Relaxed crystal structures

Rb2AgSbCl6 (Fm-3m), relaxed in HSEsol:
{"group": "Fm-3m", "cell": {"a": 10.531}, "sites": [["Rb", "8c", 0.25, 0.25, 0.25], ["Sb", "4a", 0, 0, 0], ["Ag", "4b", 0.5, 0.5, 0.5], ["Cl", "24e", 0.2483, 0, 0]]}

Rb2AuGaCl6 (Fm-3m), relaxed in HSEsol:
{"group": "Fm-3m", "cell": {"a": 10.052}, "sites": [["Rb", "8c", 0.25, 0.25, 0.25], ["Ga", "4a", 0, 0, 0], ["Au", "4b", 0.5, 0.5, 0.5], ["Cl", "24e", 0.2352, 0, 0]]}

Rb2TiCl6 (Fm-3m), relaxed in HSEsol:
{"group": "Fm-3m", "cell": {"a": 9.932}, "sites": [["Rb", "8c", 0.25, 0.25, 0.25], ["Ti", "4a", 0, 0, 0], ["Cl", "24e", 0.234, 0, 0]]}
